Relaxed structures from a DFT study of interstitial H in amorphous InGaZnO4 of low density (5.24 g/cm³)

They can include metastable forms and reference structures, such as a clean host or a free molecule. Learned potentials proposed many of the starting structures, and made any amorphous part.

A periodic cell (Ga24HIn24O96Zn24, charge -1), relaxed in HSE06:
169
Lattice="13.3354 0 0 0 13.3354 0 0 0 13.3354" pbc="T T T"
O 13.207 5.049 0.102
Ga 11.077 1.283 0.161
In 12.814 9.854 0.246
O 6.161 8.929 0.261
O 9.318 1.919 0.379
In 1.067 6.646 0.428
O 6.629 0.618 0.472
O 4.536 3.391 0.549
Zn 7.341 7.329 0.635
O 4.446 11.25 0.553
Ga 8.913 3.696 0.675
Ga 5.502 4.973 0.693
O 3.004 7.159 0.713
O 10.83 10.061 0.734
Zn 5.036 13 0.816
Zn 0.09 3.382 0.936
Zn 6.012 2.33 1.147
O 7.127 4.017 1.11
Ga 1.972 0.871 1.285
O 13.185 8.098 1.278
O 8.699 12.462 1.437
O 1.737 2.653 1.513
O 11.484 0.221 1.65
O 3.644 0.457 1.888
In 5.535 10.024 1.888
In 10.577 11.686 1.884
O 12.029 2.848 2.239
In 3.306 3.812 2.215
O 9.448 4.285 2.338
O 4.73 5.414 2.325
O 13.012 10.618 2.334
O 7.723 6.745 2.405
O 0.73 0.244 2.572
O 1.866 5.361 2.609
In 7.463 0.149 2.695
In 3.394 6.973 2.846
Ga 12.481 1.194 2.869
O 4.144 8.925 2.895
O 5.897 12.051 2.927
O 6.281 1.777 3.036
Zn 7.629 4.889 2.982
Ga 13.275 8.815 2.977
O 2.412 11.279 3.092
Ga 11.012 4.105 3.217
Ga 0.698 11.835 3.232
O 7.029 9.457 3.287
O 12.263 5.474 3.361
O 1.589 8.288 3.594
In 3.929 12.631 3.664
Ga 0.626 4.895 3.871
Ga 7.644 7.814 3.882
O 10.54 11.418 3.914
O 3.916 3.101 4.121
Ga 2.909 9.732 4.054
O 12.115 8.53 4.326
O 0.679 3.127 4.41
Ga 5.713 2.75 4.505
O 11.993 1.045 4.604
O 6.813 4.201 4.601
O 8.245 0.244 4.716
Zn 10.56 9.61 4.8
O 4.357 10.836 4.828
In 6.554 10.826 4.768
O 10.768 3.647 4.945
Zn 12.119 6.674 4.902
O 9.19 8.159 4.854
O 3.545 7.024 4.995
O 0.251 11.88 5.02
O 2.89 0.336 5.089
O 6.702 6.859 5.174
Ga 9.595 12.374 5.167
In 2.403 2.303 5.252
Zn 12.378 2.753 5.521
O 0.629 5.812 5.494
Zn 1.758 7.508 5.545
H 2.206 9.769 5.516
O 8.474 11.021 5.616
Ga 12.455 13.1 5.793
O 5.815 1.826 6.096
Ga 7.006 0.413 6.183
Ga 7.037 5.21 6.167
In 5.075 7.716 6.178
O 5.978 12.272 6.222
Zn 1.766 12.522 6.152
O 8.85 5.507 6.416
Ga 9.477 7.2 6.407
O 6.341 9.485 6.463
O 10.821 12.702 6.513
O 11.268 6.843 6.621
Zn 10.307 4.244 6.703
O 10.568 9.682 6.888
O 0.351 0.347 7.028
In 4.566 10.791 6.95
O 1.749 2.873 7.079
Zn 0.629 4.586 7.077
O 0.969 8.211 7.162
O 12.239 3.532 7.321
In 8.298 9.889 7.291
O 3.884 8.864 7.467
O 7.04 3.98 7.603
O 5.747 6.258 7.606
In 12.226 8.457 7.562
O 2.631 11.616 7.575
Zn 11.235 11.302 7.788
O 7.656 0.67 7.872
O 8.624 7.96 7.878
Zn 1.524 10.013 7.903
Ga 1.017 1.587 8.206
O 12.911 10.391 8.303
In 5.971 2.266 8.352
O 9.815 3.457 8.462
O 1.424 5.253 8.673
Zn 4.302 5.37 8.813
In 7.114 7.082 8.943
O 4.463 3.533 9.037
Ga 8.201 4.153 9.047
O 4.831 11.035 9.047
O 8.046 11.033 8.984
Ga 11.644 3.015 9.089
In 1.544 7.253 9.058
O 5.201 0.502 9.286
O 2.4 1.047 9.282
In 8.931 1.357 9.313
In 3.437 12.663 9.279
O 12.768 7.563 9.353
O 0.01 2.208 9.587
O 3.562 6.878 9.617
In 4.232 8.883 9.556
In 6.48 12.279 9.642
O 10.884 1.385 9.675
O 2.059 9.269 9.674
O 10.855 11.718 9.669
O 7.484 2.683 9.911
Zn 3.13 2.721 10.048
O 8.21 5.72 9.977
Zn 0.703 4.235 10.103
O 6.266 8.499 10.098
Zn 12.578 10.688 10.208
O 12.092 4.398 10.261
Ga 9.209 11.513 10.344
O 8.25 13.133 10.731
Zn 11.658 13.323 10.708
O 0.011 12.387 10.822
Ga 12.419 7.672 11.113
O 1.885 3.328 11.315
O 3.109 12.039 11.276
O 6.075 11.284 11.514
Zn 0.63 1.919 11.648
Zn 9.151 6.257 11.614
Zn 1.907 9.119 11.622
O 11.941 9.429 11.597
O 3.905 9.166 11.743
O 11.083 6.721 11.844
O 0.808 7.505 11.824
In 7.102 9.427 11.764
O 8.875 10.521 11.795
Ga 1.397 12.234 11.99
Ga 4.367 10.935 12.1
In 11.605 4.675 12.207
O 10.559 13.252 12.366
O 8.518 7.895 12.465
O 9.581 4.582 12.588
Zn 10.055 9.153 12.556
O 1.196 10.569 12.749
O 12.323 2.44 12.764
In 8.471 0.077 12.863
O 1.37 0.479 12.921
O 5.891 6.334 12.956
Zn 4.51 7.715 12.98

A periodic cell (Ga24HIn24O96Zn24, charge +1), relaxed in r2SCAN:
169
Lattice="13.3354 0 0 0 13.3354 0 0 0 13.3354" pbc="T T T"
Ga 11.077 1.23 0.138
O 13.223 5.061 0.104
O 6.219 8.941 0.164
In 12.841 9.824 0.286
O 9.318 1.819 0.385
O 6.685 0.522 0.52
O 4.591 3.328 0.499
In 1.117 6.638 0.46
O 4.436 11.29 0.533
Ga 8.967 3.61 0.604
Ga 5.577 4.905 0.607
O 3.129 6.924 0.613
Zn 7.396 7.354 0.558
Zn 5.011 13.034 0.848
Zn 0.14 3.385 0.909
O 10.863 9.947 0.857
Zn 6.053 2.256 1.143
O 7.18 3.924 1.057
Ga 2.014 0.873 1.322
O 1.777 2.67 1.508
O 0.113 8.197 1.454
O 8.76 12.337 1.486
O 11.515 0.201 1.645
In 5.615 10.051 1.775
O 3.691 0.518 1.966
In 10.676 11.638 1.977
O 12.1 2.87 2.218
In 3.386 3.752 2.201
O 9.544 4.31 2.227
O 4.91 5.289 2.322
O 7.731 6.732 2.352
O 12.941 10.748 2.397
O 4.037 8.889 2.452
O 0.763 0.312 2.623
In 7.508 0.088 2.677
O 1.982 5.397 2.657
In 3.627 6.859 2.738
Zn 7.71 4.848 2.833
Ga 12.48 1.21 2.854
O 5.917 11.946 2.928
O 6.202 1.639 3.05
O 2.471 11.43 3.049
Ga 13.221 8.979 3.116
Ga 11.088 4.146 3.156
O 6.901 9.334 3.313
Ga 0.737 11.913 3.271
O 12.355 5.519 3.351
Ga 2.985 9.755 3.662
In 4.066 12.683 3.796
Ga 0.706 4.932 3.894
Ga 7.617 7.728 3.872
O 1.469 8.829 4.049
O 10.438 11.383 4.016
O 3.978 3.141 4.174
O 6.959 4.083 4.445
O 12.009 8.513 4.36
Ga 5.763 2.704 4.481
O 0.738 3.171 4.455
O 11.978 1.039 4.588
O 8.208 0.264 4.726
In 6.546 10.765 4.746
O 3.543 7.223 4.84
Zn 10.489 9.604 4.841
O 4.208 10.539 4.801
O 10.869 3.663 4.88
Zn 12.121 6.652 4.917
O 9.077 8.22 4.906
O 2.921 0.378 5.149
O 0.266 11.88 5.063
O 6.644 6.784 5.211
In 2.446 2.35 5.302
Ga 9.528 12.395 5.252
Zn 12.429 2.731 5.502
O 0.694 5.859 5.535
Zn 1.781 7.563 5.592
O 8.306 11.169 5.829
O 5.619 12.417 5.788
Ga 12.424 13.103 5.796
Ga 7.203 5.119 5.933
O 8.979 5.465 6.136
In 5.038 7.81 6.136
Ga 6.931 0.314 6.173
O 5.954 1.913 6.178
Zn 1.733 12.631 6.174
Ga 9.455 7.19 6.401
O 6.279 9.544 6.499
Zn 10.449 4.306 6.624
O 11.256 6.837 6.636
O 10.8 12.735 6.557
O 10.471 9.677 6.934
In 4.468 10.812 6.889
O 0.324 0.467 6.986
Zn 0.677 4.595 7.086
O 1.847 2.927 7.175
O 0.937 8.29 7.173
O 12.301 3.563 7.305
O 3.738 8.9 7.438
In 8.258 9.837 7.391
O 2.565 11.636 7.548
O 6.896 4.343 7.586
In 12.173 8.484 7.57
O 7.696 0.146 7.835
O 8.486 7.834 7.841
Zn 11.17 11.317 7.806
O 5.375 6.586 7.852
Zn 1.433 10.103 7.965
Ga 0.998 1.631 8.233
In 5.787 2.439 8.292
O 9.804 3.459 8.303
O 12.842 10.415 8.33
H 4.591 6.781 8.442
O 1.461 5.273 8.757
Ga 8.224 4.173 8.922
Ga 11.601 3.033 9.048
In 7.035 6.987 9.047
O 4.859 11.079 8.953
O 5.162 0.563 9.146
In 8.903 1.253 9.124
In 1.453 7.372 9.088
Zn 3.412 5.081 9.2
O 7.995 10.766 9.23
O 4.334 3.504 9.285
In 3.435 12.659 9.257
O 2.287 0.971 9.371
O 12.71 7.59 9.389
In 4.191 8.983 9.549
In 6.519 12.349 9.545
O 10.846 1.391 9.583
O 13.306 2.242 9.607
O 7.445 2.632 9.591
O 3.468 6.919 9.595
O 2.024 9.37 9.712
O 10.825 11.734 9.678
O 8.242 5.658 9.986
Zn 0.613 4.195 10.15
O 6.175 8.464 10.137
O 12.025 4.439 10.212
Zn 3.083 2.489 10.253
Zn 12.534 10.72 10.255
Ga 9.209 11.53 10.413
Zn 11.658 0.043 10.658
O 8.251 13.167 10.671
O -0.001 12.421 10.809
Ga 12.375 7.707 11.169
O 3.089 12.049 11.251
O 1.83 3.342 11.372
O 6.04 11.357 11.441
Zn 9.184 6.264 11.608
O 11.883 9.471 11.637
Zn 0.587 1.897 11.697
Zn 1.905 9.177 11.668
O 3.891 9.192 11.748
In 7.127 9.53 11.658
O 11.094 6.701 11.911
O 0.77 7.595 11.895
O 8.835 10.772 12.027
Ga 1.383 12.264 11.988
Ga 4.363 10.977 12.086
In 11.606 4.646 12.211
O 8.549 7.972 12.347
O 10.605 13.199 12.325
O 9.561 4.523 12.497
Zn 10.009 9.263 12.632
O 12.3 2.442 12.755
O 1.194 10.615 12.79
O 1.393 0.498 12.947
O 5.966 6.316 12.926
Zn 4.571 7.712 12.915
In 8.508 13.201 12.866

A periodic cell (Ga24HIn24O96Zn24, charge +1), relaxed in HSE06:
169
Lattice="13.3354 0 0 0 13.3354 0 0 0 13.3354" pbc="T T T"
Ga 11.076 1.247 0.141
O 13.227 5.068 0.108
O 6.213 8.94 0.188
In 12.833 9.84 0.286
O 9.323 1.858 0.376
In 1.098 6.659 0.436
O 6.665 0.551 0.506
O 4.584 3.341 0.532
O 4.469 11.284 0.522
Ga 8.97 3.642 0.613
Ga 5.562 4.914 0.629
O 3.091 6.947 0.648
Zn 7.386 7.346 0.574
O 10.86 9.988 0.831
Zn 5 13.041 0.829
Zn 0.135 3.397 0.933
O 7.182 3.952 1.057
Zn 6.064 2.281 1.154
Ga 2.014 0.885 1.321
O 0.084 8.197 1.426
O 1.783 2.678 1.52
O 8.732 12.389 1.464
O 11.491 0.2 1.639
In 5.611 10.05 1.789
In 10.624 11.654 1.949
O 3.683 0.501 1.961
O 12.098 2.858 2.232
In 3.381 3.762 2.226
O 9.547 4.315 2.238
O 4.885 5.307 2.331
O 7.73 6.742 2.376
O 12.955 10.737 2.381
O 4.055 8.884 2.479
O 0.748 0.298 2.59
In 7.482 0.087 2.688
O 1.995 5.383 2.708
Ga 12.469 1.191 2.846
Zn 7.718 4.856 2.847
In 3.607 6.864 2.76
O 5.904 11.953 2.942
O 2.467 11.415 3.029
O 6.223 1.659 3.053
Ga 13.228 8.977 3.092
Ga 11.081 4.125 3.174
Ga 0.738 11.906 3.248
O 6.898 9.352 3.326
O 12.347 5.486 3.387
Ga 2.987 9.755 3.666
In 4.038 12.669 3.774
Ga 0.706 4.926 3.922
Ga 7.613 7.744 3.886
O 1.479 8.804 4.013
O 10.409 11.372 3.976
O 3.982 3.128 4.182
O 12.014 8.513 4.325
Ga 5.77 2.704 4.494
O 0.746 3.173 4.489
O 6.953 4.092 4.458
O 11.996 1.019 4.581
O 8.204 0.249 4.722
Zn 10.496 9.595 4.827
O 4.182 10.574 4.809
In 6.536 10.776 4.754
O 10.833 3.61 4.881
Zn 12.129 6.67 4.918
O 3.558 7.243 4.855
O 9.081 8.213 4.91
O 0.286 11.88 5.042
O 2.925 0.38 5.126
O 6.651 6.787 5.224
Ga 9.532 12.383 5.231
In 2.455 2.346 5.306
Zn 12.418 2.716 5.498
O 0.696 5.865 5.547
Zn 1.781 7.567 5.586
O 8.307 11.166 5.811
O 5.639 12.398 5.825
Ga 12.441 13.086 5.784
Ga 7.208 5.122 5.943
Ga 6.94 0.309 6.179
O 5.951 1.9 6.18
O 8.978 5.476 6.176
In 5.054 7.801 6.152
Zn 1.75 12.628 6.165
Ga 9.466 7.2 6.412
O 6.282 9.542 6.482
O 10.817 12.703 6.522
Zn 10.414 4.258 6.62
O 11.265 6.874 6.634
O 10.48 9.68 6.929
In 4.475 10.803 6.893
O 0.33 0.446 6.981
Zn 0.673 4.577 7.087
O 1.844 2.904 7.17
O 0.94 8.309 7.168
O 12.287 3.553 7.302
O 3.775 8.896 7.446
In 8.261 9.849 7.368
O 2.575 11.632 7.546
O 6.895 4.311 7.574
In 12.18 8.494 7.582
O 7.689 0.195 7.847
O 8.499 7.864 7.844
Zn 11.159 11.317 7.816
O 5.427 6.603 7.869
Zn 1.424 10.117 7.985
Ga 0.998 1.61 8.228
In 5.799 2.419 8.294
O 9.789 3.454 8.319
O 12.833 10.413 8.35
H 4.637 6.768 8.455
O 1.468 5.275 8.747
Ga 8.207 4.177 8.918
Ga 11.596 3.024 9.046
O 4.855 11.077 8.951
In 8.887 1.265 9.149
In 7.068 7.03 9.062
In 1.476 7.371 9.052
O 5.162 0.553 9.166
Zn 3.419 5.067 9.187
O 7.997 10.825 9.168
O 4.333 3.483 9.253
In 3.44 12.646 9.257
O 2.29 0.947 9.356
O 12.742 7.588 9.377
In 4.204 8.973 9.548
In 6.509 12.342 9.55
O 10.826 1.392 9.579
O 13.301 2.227 9.588
O 7.436 2.642 9.606
O 3.485 6.912 9.556
O 2.045 9.349 9.703
O 10.805 11.736 9.686
O 8.241 5.667 9.97
Zn 0.62 4.176 10.122
O 6.189 8.485 10.144
Zn 3.106 2.455 10.239
O 12.033 4.409 10.224
Zn 12.512 10.739 10.271
Ga 9.183 11.528 10.406
Zn 11.628 0.043 10.664
O 8.235 13.167 10.69
O 13.315 12.432 10.841
Ga 12.395 7.707 11.15
O 3.087 12.034 11.246
O 1.846 3.328 11.338
O 6.04 11.332 11.428
Zn 9.196 6.259 11.6
O 11.897 9.456 11.639
Zn 0.602 1.904 11.707
Zn 1.905 9.18 11.656
O 3.893 9.185 11.745
In 7.116 9.51 11.696
O 11.113 6.696 11.873
O 0.781 7.588 11.881
O 8.836 10.701 11.974
Ga 1.384 12.265 11.989
Ga 4.367 10.967 12.079
In 11.623 4.657 12.207
O 10.569 13.232 12.33
O 8.544 7.944 12.372
O 9.591 4.54 12.517
Zn 10.017 9.24 12.618
O 12.313 2.441 12.769
O 1.177 10.614 12.775
O 1.423 0.498 12.942
O 5.937 6.321 12.948
Zn 4.546 7.713 12.943
In 8.491 13.296 12.866

A periodic cell (Ga24HIn24O96Zn24, charge +1), relaxed in r2SCAN:
169
Lattice="13.3354 0 0 0 13.3354 0 0 0 13.3354" pbc="T T T"
Ga 11.073 1.221 0.149
O 13.191 5.04 0.114
O 6.446 9.104 0.196
In 12.784 9.867 0.269
O 9.321 1.807 0.412
O 6.687 0.505 0.541
O 4.624 3.315 0.525
In 1.062 6.61 0.494
O 3.068 6.854 0.512
O 4.395 11.312 0.49
Ga 9 3.604 0.62
Ga 5.607 4.899 0.608
Zn 7.294 7.409 0.562
Zn 4.995 13.035 0.848
Zn 0.141 3.361 0.907
O 10.831 9.958 0.894
O 7.209 3.934 1.064
Zn 6.092 2.252 1.17
Ga 2.028 0.88 1.364
O 0.052 8.208 1.396
O 1.788 2.682 1.524
O 8.766 12.333 1.513
O 11.524 0.198 1.659
In 5.585 10.059 1.728
O 3.704 0.53 2.003
In 10.668 11.649 2.03
O 12.109 2.872 2.228
In 3.401 3.763 2.209
O 9.576 4.326 2.238
O 4.913 5.3 2.308
O 7.675 6.74 2.355
O 3.974 8.92 2.379
O 12.918 10.767 2.388
In 3.655 6.894 2.626
In 7.487 0.047 2.701
O 0.763 0.322 2.654
O 1.991 5.428 2.662
Zn 7.751 4.865 2.844
Ga 12.474 1.215 2.876
O 5.884 11.933 2.944
O 2.448 11.441 3.029
O 6.242 1.644 3.079
Ga 13.179 8.98 3.059
Ga 11.117 4.157 3.177
O 6.795 9.319 3.341
Ga 0.722 11.918 3.285
O 12.386 5.54 3.378
Ga 2.967 9.763 3.63
In 4.048 12.673 3.816
Ga 0.734 4.943 3.914
Ga 7.553 7.739 3.876
O 1.437 8.831 3.977
O 10.433 11.374 4.064
O 4.002 3.128 4.183
O 11.999 8.529 4.342
Ga 5.789 2.715 4.498
O 0.78 3.186 4.457
O 6.958 4.106 4.454
O 12.01 1.038 4.619
O 8.189 0.204 4.758
O 3.578 7.251 4.765
O 4.14 10.554 4.817
In 6.471 10.723 4.787
O 10.946 3.643 4.893
Zn 12.142 6.68 4.934
O 9.038 8.254 4.885
Zn 10.464 9.591 4.861
O 0.248 11.836 5.084
O 2.896 0.351 5.182
In 2.468 2.335 5.303
O 6.603 6.819 5.254
Ga 9.481 12.326 5.317
Zn 12.496 2.727 5.542
Zn 1.83 7.509 5.477
O 0.734 5.88 5.57
O 9.065 5.486 5.834
O 5.582 12.41 5.808
Ga 12.403 13.077 5.811
Ga 7.272 5.184 5.894
H 0.397 9.275 5.888
O 8.262 11.077 5.858
Ga 6.912 0.285 6.186
O 6.022 1.948 6.22
In 4.946 7.712 6.246
Zn 1.711 12.601 6.215
Ga 9.439 7.186 6.341
Zn 10.554 4.444 6.579
O 0.657 8.698 6.629
O 6.168 9.495 6.56
O 10.791 12.679 6.587
O 11.246 6.815 6.651
In 4.38 10.769 6.913
O 0.304 0.453 7.002
O 10.444 9.622 6.993
Zn 0.81 4.633 7.148
O 1.882 2.916 7.178
O 12.417 3.626 7.305
O 3.513 8.882 7.404
In 8.177 9.739 7.427
O 2.495 11.609 7.618
O 6.995 4.731 7.662
In 12.094 8.432 7.707
O 7.713 0.056 7.824
O 8.42 7.72 7.784
Zn 11.173 11.262 7.842
O 5.009 6.707 8.102
Zn 1.474 9.973 8.06
Ga 1.028 1.614 8.228
In 5.769 2.372 8.323
O 9.931 3.66 8.261
O 12.833 10.335 8.451
O 1.704 5.314 8.788
Ga 8.329 4.216 8.915
In 6.919 6.782 8.927
O 4.835 11.022 8.945
Ga 11.649 3.105 9.011
In 8.919 1.154 9.107
Zn 3.881 5.403 9.078
O 5.194 0.517 9.157
O 4.414 3.596 9.217
O 2.371 1.026 9.34
O 8.031 10.712 9.253
In 3.442 12.647 9.272
O 7.525 2.632 9.41
O 12.775 7.492 9.414
In 4.233 8.7 9.467
In 6.52 12.264 9.516
O 10.835 1.484 9.565
O 13.325 2.23 9.594
O 2.032 9.121 9.71
O 10.823 11.811 9.679
In 1.491 7.084 9.854
O 8.209 5.638 10.046
Zn 0.73 4.135 10.089
O 6.244 8.396 10.05
Zn 3.121 2.634 10.162
O 12.159 4.477 10.195
Zn 12.51 10.804 10.321
Ga 9.224 11.518 10.433
O 3.522 6.779 10.46
Zn 11.652 0.134 10.652
O 8.245 13.15 10.661
O 13.331 12.497 10.844
Ga 12.279 7.746 11.169
O 3.061 11.983 11.231
O 1.867 3.308 11.383
O 6.064 11.35 11.413
Zn 9.147 6.244 11.63
In 7.12 9.484 11.598
O 11.836 9.495 11.638
Zn 0.623 1.882 11.716
O 3.935 9.177 11.698
Zn 1.98 9.273 11.701
O 11.077 6.672 11.907
O 0.741 7.593 11.862
O 8.823 10.79 12.044
Ga 4.401 10.94 12.049
Ga 1.396 12.291 12.006
In 11.62 4.622 12.17
Zn 4.258 7.226 12.33
O 8.548 7.944 12.345
O 10.598 13.211 12.313
O 9.585 4.484 12.488
O 12.313 2.416 12.749
Zn 9.902 9.265 12.736
O 1.142 10.627 12.771
O 5.907 6.318 12.898
In 8.501 13.156 12.878
O 1.425 0.499 12.986

A periodic cell (Ga24HIn24O96Zn24, charge +1), relaxed in HSE06:
169
Lattice="13.3354 0 0 0 13.3354 0 0 0 13.3354" pbc="T T T"
O 13.195 5.043 0.113
Ga 11.076 1.235 0.151
O 6.46 9.108 0.226
In 12.78 9.877 0.273
O 9.329 1.843 0.402
O 6.667 0.535 0.533
In 1.041 6.628 0.456
O 3.033 6.861 0.532
O 4.425 11.303 0.479
O 4.618 3.328 0.56
Ga 9.002 3.634 0.628
Ga 5.596 4.907 0.633
Zn 7.294 7.401 0.583
Zn 4.985 13.037 0.835
Zn 0.14 3.372 0.93
O 10.832 9.994 0.871
O 7.212 3.957 1.07
Zn 6.098 2.275 1.191
Ga 2.033 0.888 1.367
O 0.036 8.205 1.373
O 1.796 2.686 1.535
O 8.741 12.39 1.491
O 11.504 0.191 1.651
In 5.581 10.055 1.738
O 3.7 0.514 2.005
In 10.617 11.663 1.999
O 12.109 2.856 2.236
In 3.397 3.773 2.235
O 9.582 4.328 2.246
O 4.89 5.318 2.319
O 7.679 6.75 2.384
O 3.987 8.912 2.401
O 12.937 10.753 2.373
O 0.751 0.303 2.622
In 3.632 6.896 2.64
In 7.46 0.049 2.713
O 2.006 5.415 2.711
Ga 12.467 1.192 2.866
Zn 7.765 4.873 2.861
Ga 13.192 8.977 3.041
O 2.453 11.427 3.027
O 5.872 11.941 2.952
O 6.261 1.664 3.094
Ga 11.111 4.129 3.192
Ga 0.728 11.907 3.266
O 12.378 5.501 3.415
O 6.794 9.342 3.353
Ga 2.975 9.757 3.642
In 4.031 12.664 3.808
Ga 0.736 4.937 3.94
Ga 7.553 7.762 3.888
O 1.445 8.818 3.959
O 10.399 11.364 4.021
O 4.006 3.121 4.194
O 12.006 8.525 4.309
Ga 5.795 2.723 4.518
O 0.79 3.186 4.483
O 6.955 4.118 4.473
O 12.03 1.015 4.607
O 8.188 0.201 4.754
O 3.587 7.277 4.778
Zn 10.477 9.585 4.839
O 4.126 10.573 4.83
In 6.459 10.735 4.795
O 10.909 3.575 4.887
Zn 12.146 6.693 4.934
O 9.039 8.265 4.892
O 0.265 11.831 5.064
O 2.898 0.357 5.164
In 2.477 2.335 5.311
O 6.609 6.836 5.262
Ga 9.484 12.319 5.293
Zn 12.491 2.711 5.534
Zn 1.831 7.511 5.478
O 0.738 5.887 5.58
O 9.084 5.507 5.819
O 5.591 12.406 5.824
Ga 12.419 13.06 5.798
Ga 7.29 5.209 5.894
H 0.417 9.3 5.884
O 8.251 11.096 5.853
Ga 6.919 0.283 6.186
O 6.021 1.945 6.234
Zn 1.725 12.598 6.204
Ga 9.456 7.201 6.345
In 4.957 7.707 6.259
O 6.171 9.498 6.547
O 10.805 12.653 6.549
Zn 10.508 4.383 6.561
O 11.258 6.859 6.647
O 0.665 8.728 6.627
In 4.386 10.754 6.921
O 0.309 0.434 6.992
O 10.451 9.634 6.984
O 1.873 2.9 7.172
Zn 0.798 4.622 7.151
O 12.401 3.618 7.297
O 3.554 8.872 7.425
In 8.181 9.751 7.401
O 2.505 11.604 7.612
O 7.034 4.787 7.66
In 12.102 8.455 7.699
O 7.676 0.121 7.848
O 8.426 7.745 7.775
Zn 11.156 11.27 7.852
O 5.034 6.703 8.107
Zn 1.461 9.992 8.078
Ga 1.023 1.596 8.218
In 5.773 2.315 8.342
O 9.919 3.66 8.271
O 12.823 10.341 8.465
O 1.699 5.308 8.79
Ga 8.323 4.231 8.918
In 6.942 6.803 8.92
O 4.832 11.033 8.938
Ga 11.643 3.097 9.005
In 8.891 1.17 9.144
Zn 3.906 5.386 9.074
O 5.184 0.505 9.217
O 4.422 3.567 9.185
O 8.037 10.78 9.18
O 2.374 1.001 9.31
In 3.438 12.629 9.276
O 7.512 2.654 9.417
O 12.791 7.506 9.392
In 4.246 8.679 9.475
In 6.506 12.25 9.527
O 10.808 1.486 9.559
O 13.314 2.213 9.569
O 2.044 9.104 9.697
O 10.805 11.814 9.69
In 1.502 7.079 9.828
O 8.211 5.653 10.043
Zn 3.144 2.594 10.148
Zn 0.734 4.104 10.07
O 6.258 8.403 10.052
O 12.163 4.446 10.205
Zn 12.488 10.819 10.334
O 3.523 6.771 10.446
Ga 9.198 11.518 10.426
Zn 11.626 0.136 10.653
O 8.227 13.153 10.688
O 13.313 12.505 10.88
Ga 12.294 7.746 11.142
O 3.055 11.962 11.228
O 1.883 3.28 11.355
O 6.063 11.309 11.399
Zn 9.16 6.24 11.627
In 7.116 9.449 11.631
O 11.855 9.479 11.644
Zn 0.643 1.877 11.738
O 3.933 9.165 11.694
Zn 1.977 9.269 11.683
O 0.752 7.574 11.829
O 11.097 6.668 11.873
O 8.824 10.708 11.984
Ga 4.403 10.923 12.042
Ga 1.396 12.284 12.012
In 11.634 4.631 12.165
Zn 4.23 7.203 12.338
O 10.564 13.243 12.316
O 8.547 7.912 12.382
O 9.615 4.496 12.505
Zn 9.916 9.242 12.721
O 12.329 2.41 12.762
O 1.128 10.617 12.756
O 5.883 6.32 12.923
In 8.487 13.262 12.883
O 1.459 0.489 12.988
